Relaxed surfaces of Hg5TeSe4 (P3m1)

Miller indices refer to the conventional cell with roughly a = 4.5 Å, c = 36.7 Å. A slab's termination, or an adsorbate's site, needn't be the most stable one. Unless it was free, the lattice is the bulk crystal's, which may come from another functional.

A (11-20) slab with O added as an adsorbate (40 Hg, 1 O, 32 Se and 8 Te atoms), relaxed in RPBE with the first 40 atoms held:
81
Lattice="7.8788 0 0 0 37.2634 0 0 0 21.0833" pbc="T T F"
Te 7.644 24.899 5.6
Te 7.634 32.563 5.602
Se 7.753 2.757 5.847
Se 2.756 6.416 5.84
Se 7.751 10.064 5.842
Se 2.755 13.714 5.841
Se 7.759 17.369 5.846
Se 2.756 36.344 5.847
Se 2.693 21.065 5.868
Se 2.698 28.711 5.873
Hg 2.125 33.818 6.333
Hg 0.512 0.28 6.443
Hg 0.411 22.31 6.416
Hg 2.124 26.173 6.357
Hg 0.436 29.975 6.401
Hg 2.136 3.939 6.452
Hg 0.49 7.586 6.454
Hg 2.137 11.238 6.454
Hg 0.494 14.892 6.455
Hg 2.131 18.576 6.473
Se 3.939 2.753 8.154
Hg 6.566 3.643 8.154
Se 6.566 6.402 8.154
Hg 3.939 7.29 8.154
Se 3.939 10.051 8.154
Hg 6.566 10.937 8.154
Se 6.566 13.7 8.154
Hg 3.939 14.582 8.154
Se 3.939 17.348 8.154
Hg 6.566 18.227 8.154
Se 6.566 20.996 8.154
Hg 3.939 21.886 8.154
Te 3.939 24.812 8.154
Hg 6.566 25.94 8.154
Se 6.566 28.685 8.154
Hg 3.939 29.584 8.154
Te 3.939 32.501 8.154
Hg 6.566 33.631 8.154
Se 6.566 36.37 8.154
Hg 3.939 37.259 8.154
Se 0.04 2.774 10.39
Se 2.616 6.411 10.411
Se 0.019 10.046 10.407
Se 2.603 13.698 10.405
Se 0.015 17.364 10.417
Se 2.611 21.03 10.435
Se 2.631 36.232 10.394
Hg 2.733 3.637 10.513
Hg 7.783 7.26 10.5
Hg 2.723 10.912 10.498
Hg 7.778 14.58 10.495
Hg 2.727 18.238 10.494
Hg 7.769 21.862 10.488
Te 7.847 24.83 10.502
Se 2.686 28.617 10.469
Hg 7.878 29.191 10.525
Te 7.793 32.379 10.482
Hg 7.865 37.252 10.5
Hg 2.735 25.805 10.614
Hg 2.74 33.325 10.67
Hg 4.295 0.206 12.042
Hg 6.145 3.871 12.112
Hg 4.379 7.542 12.124
Hg 6.147 11.196 12.113
Hg 4.357 14.843 12.11
Hg 6.126 18.51 12.117
Hg 4.307 22.208 12.213
Hg 6.648 34.094 12.286
Hg 6.062 26.083 12.361
Hg 4.34 29.92 12.363
Se 3.866 2.734 12.782
Se 6.655 6.384 12.789
Se 3.864 10.05 12.79
Se 6.643 13.706 12.786
Se 3.849 17.351 12.787
Se 6.619 21.019 12.786
Se 6.635 28.628 12.834
Se 6.687 36.622 12.861
Te 3.716 24.796 13.138
Te 3.442 32.414 13.3
O 5.057 33.299 13.804

A (11-20) slab with O added as an adsorbate (40 Hg, 1 O, 32 Se and 8 Te atoms), relaxed in RPBE with the first 40 atoms held:
81
Lattice="7.8788 0 0 0 37.2634 0 0 0 21.0833" pbc="T T F"
Te 7.644 24.899 5.6
Te 7.634 32.563 5.602
Se 7.753 2.757 5.847
Se 2.756 6.416 5.84
Se 7.751 10.064 5.842
Se 2.755 13.714 5.841
Se 7.759 17.369 5.846
Se 2.756 36.344 5.847
Se 2.693 21.065 5.868
Se 2.698 28.711 5.873
Hg 2.125 33.818 6.333
Hg 0.512 0.28 6.443
Hg 0.411 22.31 6.416
Hg 2.124 26.173 6.357
Hg 0.436 29.975 6.401
Hg 2.136 3.939 6.452
Hg 0.49 7.586 6.454
Hg 2.137 11.238 6.454
Hg 0.494 14.892 6.455
Hg 2.131 18.576 6.473
Se 3.939 2.753 8.154
Hg 6.566 3.643 8.154
Se 6.566 6.402 8.154
Hg 3.939 7.29 8.154
Se 3.939 10.051 8.154
Hg 6.566 10.937 8.154
Se 6.566 13.7 8.154
Hg 3.939 14.582 8.154
Se 3.939 17.348 8.154
Hg 6.566 18.227 8.154
Se 6.566 20.996 8.154
Hg 3.939 21.886 8.154
Te 3.939 24.812 8.154
Hg 6.566 25.94 8.154
Se 6.566 28.685 8.154
Hg 3.939 29.584 8.154
Te 3.939 32.501 8.154
Hg 6.566 33.631 8.154
Se 6.566 36.37 8.154
Hg 3.939 37.259 8.154
Hg 0.33 14.18 10.214
Hg 2.429 10.937 10.273
Se 0.034 2.742 10.402
Se 2.655 6.463 10.445
Hg 7.87 7.437 10.4
Se 0.027 17.144 10.359
Hg 7.818 21.85 10.448
Se 2.631 36.313 10.423
Hg 2.706 3.692 10.487
Se 7.735 10.149 10.494
Se 2.881 13.67 10.505
Hg 2.629 18.081 10.479
Se 2.627 21.02 10.474
Te 7.877 24.868 10.499
Se 2.631 28.744 10.455
Hg 7.767 29.564 10.495
Te 7.867 32.524 10.493
Hg 7.812 37.212 10.513
Hg 2.724 25.97 10.569
Hg 2.746 33.514 10.621
O 6.992 17.399 11.832
Hg 4.35 0.279 12.099
Hg 6.158 3.945 12.084
Hg 4.505 7.642 12.15
Hg 4.092 22.533 12.134
Hg 4.322 29.956 12.223
Hg 6.133 26.216 12.293
Hg 6.118 33.847 12.33
Hg 5.475 11.646 12.593
Se 6.736 6.442 12.723
Se 3.548 10.038 12.748
Se 3.882 2.79 12.762
Se 7.044 13.637 12.819
Hg 5.367 15.528 12.76
Hg 5.479 19.208 12.795
Se 6.544 21.478 12.847
Se 6.634 28.764 12.817
Se 6.636 36.394 12.812
Se 3.687 17.412 13.046
Te 3.709 25.086 13.145
Te 3.767 32.552 13.135

A (11-20) slab with CO added as an adsorbate (1 C, 40 Hg, 1 O, 32 Se and 8 Te atoms), relaxed in RPBE with the first 40 atoms held:
82
Lattice="7.8788 0 0 0 37.2634 0 0 0 21.0833" pbc="T T F"
Te 7.644 24.899 5.6
Te 7.634 32.563 5.602
Se 7.753 2.757 5.847
Se 2.756 6.416 5.84
Se 7.751 10.064 5.842
Se 2.755 13.714 5.841
Se 7.759 17.369 5.846
Se 2.756 36.344 5.847
Se 2.693 21.065 5.868
Se 2.698 28.711 5.873
Hg 2.125 33.818 6.333
Hg 0.512 0.28 6.443
Hg 0.411 22.31 6.416
Hg 2.124 26.173 6.357
Hg 0.436 29.975 6.401
Hg 2.136 3.939 6.452
Hg 0.49 7.586 6.454
Hg 2.137 11.238 6.454
Hg 0.494 14.892 6.455
Hg 2.131 18.576 6.473
Se 3.939 2.753 8.154
Hg 6.566 3.643 8.154
Se 6.566 6.402 8.154
Hg 3.939 7.29 8.154
Se 3.939 10.051 8.154
Hg 6.566 10.937 8.154
Se 6.566 13.7 8.154
Hg 3.939 14.582 8.154
Se 3.939 17.348 8.154
Hg 6.566 18.227 8.154
Se 6.566 20.996 8.154
Hg 3.939 21.886 8.154
Te 3.939 24.812 8.154
Hg 6.566 25.94 8.154
Se 6.566 28.685 8.154
Hg 3.939 29.584 8.154
Te 3.939 32.501 8.154
Hg 6.566 33.631 8.154
Se 6.566 36.37 8.154
Hg 3.939 37.259 8.154
Se 0.02 2.694 10.395
Se 2.605 6.382 10.402
Se 0.014 10.044 10.407
Se 2.601 13.698 10.405
Se 0.016 17.368 10.417
Se 2.615 21.044 10.441
Se 2.629 36.272 10.41
Hg 2.694 3.591 10.51
Hg 7.789 7.261 10.503
Hg 2.715 10.913 10.498
Hg 7.776 14.583 10.496
Hg 2.727 18.25 10.492
Hg 7.773 21.885 10.483
Te 7.861 24.852 10.503
Se 2.645 28.647 10.453
Hg 7.812 29.456 10.514
Te 7.857 32.466 10.479
Hg 7.824 37.139 10.526
Hg 2.75 25.815 10.621
Hg 2.719 33.447 10.634
Hg 4.339 0.212 12.102
Hg 6.159 3.856 12.091
Hg 4.359 7.525 12.108
Hg 6.143 11.191 12.12
Hg 4.354 14.85 12.108
Hg 6.127 18.524 12.114
Hg 4.318 22.238 12.206
Hg 4.297 29.902 12.205
Hg 6.095 26.157 12.343
Hg 6.129 33.789 12.32
Se 3.87 2.726 12.782
Se 6.638 6.37 12.778
Se 3.859 10.035 12.782
Se 6.636 13.704 12.784
Se 3.853 17.358 12.783
Se 6.623 21.031 12.78
Se 6.612 28.706 12.82
Se 6.63 36.345 12.817
Te 3.759 24.835 13.133
Te 3.774 32.504 13.136
C 0.147 9.817 15.469
O 0.643 9.422 16.415

A (11-20) slab with CO added as an adsorbate (1 C, 40 Hg, 1 O, 32 Se and 8 Te atoms), relaxed in RPBE with the first 40 atoms held:
82
Lattice="7.8788 0 0 0 37.2634 0 0 0 21.0833" pbc="T T F"
Te 7.644 24.899 5.6
Te 7.634 32.563 5.602
Se 7.753 2.757 5.847
Se 2.756 6.416 5.84
Se 7.751 10.064 5.842
Se 2.755 13.714 5.841
Se 7.759 17.369 5.846
Se 2.756 36.344 5.847
Se 2.693 21.065 5.868
Se 2.698 28.711 5.873
Hg 2.125 33.818 6.333
Hg 0.512 0.28 6.443
Hg 0.411 22.31 6.416
Hg 2.124 26.173 6.357
Hg 0.436 29.975 6.401
Hg 2.136 3.939 6.452
Hg 0.49 7.586 6.454
Hg 2.137 11.238 6.454
Hg 0.494 14.892 6.455
Hg 2.131 18.576 6.473
Se 3.939 2.753 8.154
Hg 6.566 3.643 8.154
Se 6.566 6.402 8.154
Hg 3.939 7.29 8.154
Se 3.939 10.051 8.154
Hg 6.566 10.937 8.154
Se 6.566 13.7 8.154
Hg 3.939 14.582 8.154
Se 3.939 17.348 8.154
Hg 6.566 18.227 8.154
Se 6.566 20.996 8.154
Hg 3.939 21.886 8.154
Te 3.939 24.812 8.154
Hg 6.566 25.94 8.154
Se 6.566 28.685 8.154
Hg 3.939 29.584 8.154
Te 3.939 32.501 8.154
Hg 6.566 33.631 8.154
Se 6.566 36.37 8.154
Hg 3.939 37.259 8.154
Hg 2.274 3.745 10.113
Hg 0.351 7.411 10.096
Hg 2.276 11.071 10.085
Hg 0.328 14.715 10.095
Hg 0.297 0.055 10.219
Hg 2.379 18.102 10.215
Hg 7.798 21.959 10.404
Se 7.731 2.743 10.479
Se 2.767 6.396 10.492
Se 7.74 10.055 10.494
Se 2.76 13.714 10.488
Se 7.731 17.366 10.522
Se 2.585 21.024 10.458
Te 7.874 24.901 10.524
Hg 2.731 26.057 10.537
Se 2.625 28.788 10.465
Hg 7.77 29.703 10.455
Hg 2.633 33.722 10.471
Se 2.809 36.42 10.511
Te 7.806 32.61 10.561
Hg 4.036 22.563 12.114
Hg 4.357 30.047 12.23
Hg 6.093 26.272 12.296
Hg 5.939 34.008 12.428
Hg 5.131 0.754 12.676
Se 3.561 2.73 12.847
Hg 5.317 4.517 12.802
Hg 5.166 8.248 12.821
Hg 5.346 11.929 12.831
Hg 5.25 15.582 12.817
Hg 5.279 19.294 12.78
Se 6.502 21.455 12.832
Se 6.635 28.799 12.784
Se 7.025 36.371 12.774
Se 6.915 6.461 12.911
Se 3.561 10.179 12.916
Se 7.008 13.81 12.926
Se 3.573 17.444 12.908
Te 3.681 25.1 13.125
Te 3.647 32.617 13.054
C 7.87 2.62 15.867
O 0.735 2.332 16.682

A (11-20) slab (40 Hg, 32 Se and 8 Te atoms), relaxed in RPBE with the first 40 atoms held:
80
Lattice="7.8788 0 0 0 37.2634 0 0 0 21.0833" pbc="T T F"
Te 7.644 24.899 5.6
Te 7.634 32.563 5.602
Se 7.753 2.757 5.847
Se 2.756 6.416 5.84
Se 7.751 10.064 5.842
Se 2.755 13.714 5.841
Se 7.759 17.369 5.846
Se 2.756 36.344 5.847
Se 2.693 21.065 5.868
Se 2.698 28.711 5.873
Hg 2.125 33.818 6.333
Hg 0.512 0.28 6.443
Hg 0.411 22.31 6.416
Hg 2.124 26.173 6.357
Hg 0.436 29.975 6.401
Hg 2.136 3.939 6.452
Hg 0.49 7.586 6.454
Hg 2.137 11.238 6.454
Hg 0.494 14.892 6.455
Hg 2.131 18.576 6.473
Se 3.939 2.753 8.154
Hg 6.566 3.643 8.154
Se 6.566 6.402 8.154
Hg 3.939 7.29 8.154
Se 3.939 10.051 8.154
Hg 6.566 10.937 8.154
Se 6.566 13.7 8.154
Hg 3.939 14.582 8.154
Se 3.939 17.348 8.154
Hg 6.566 18.227 8.154
Se 6.566 20.996 8.154
Hg 3.939 21.886 8.154
Te 3.939 24.812 8.154
Hg 6.566 25.94 8.154
Se 6.566 28.685 8.154
Hg 3.939 29.584 8.154
Te 3.939 32.501 8.154
Hg 6.566 33.631 8.154
Se 6.566 36.37 8.154
Hg 3.939 37.259 8.154
Hg 2.274 3.745 10.113
Hg 0.351 7.411 10.096
Hg 2.276 11.071 10.085
Hg 0.328 14.715 10.095
Hg 0.297 0.055 10.219
Hg 2.379 18.102 10.215
Hg 7.798 21.959 10.404
Se 7.731 2.743 10.479
Se 2.767 6.396 10.492
Se 7.74 10.055 10.494
Se 2.76 13.714 10.488
Se 7.731 17.366 10.522
Se 2.585 21.024 10.458
Te 7.874 24.901 10.524
Hg 2.731 26.057 10.537
Se 2.625 28.788 10.465
Hg 7.77 29.703 10.455
Hg 2.633 33.722 10.471
Se 2.809 36.42 10.511
Te 7.806 32.61 10.561
Hg 4.036 22.563 12.114
Hg 4.357 30.047 12.23
Hg 6.093 26.272 12.296
Hg 5.939 34.008 12.428
Hg 5.131 0.754 12.676
Se 3.561 2.73 12.847
Hg 5.317 4.517 12.802
Hg 5.166 8.248 12.821
Hg 5.346 11.929 12.831
Hg 5.25 15.582 12.817
Hg 5.279 19.294 12.78
Se 6.502 21.455 12.832
Se 6.635 28.799 12.784
Se 7.025 36.371 12.774
Se 6.915 6.461 12.911
Se 3.561 10.179 12.916
Se 7.008 13.81 12.926
Se 3.573 17.444 12.908
Te 3.681 25.1 13.125
Te 3.647 32.617 13.054
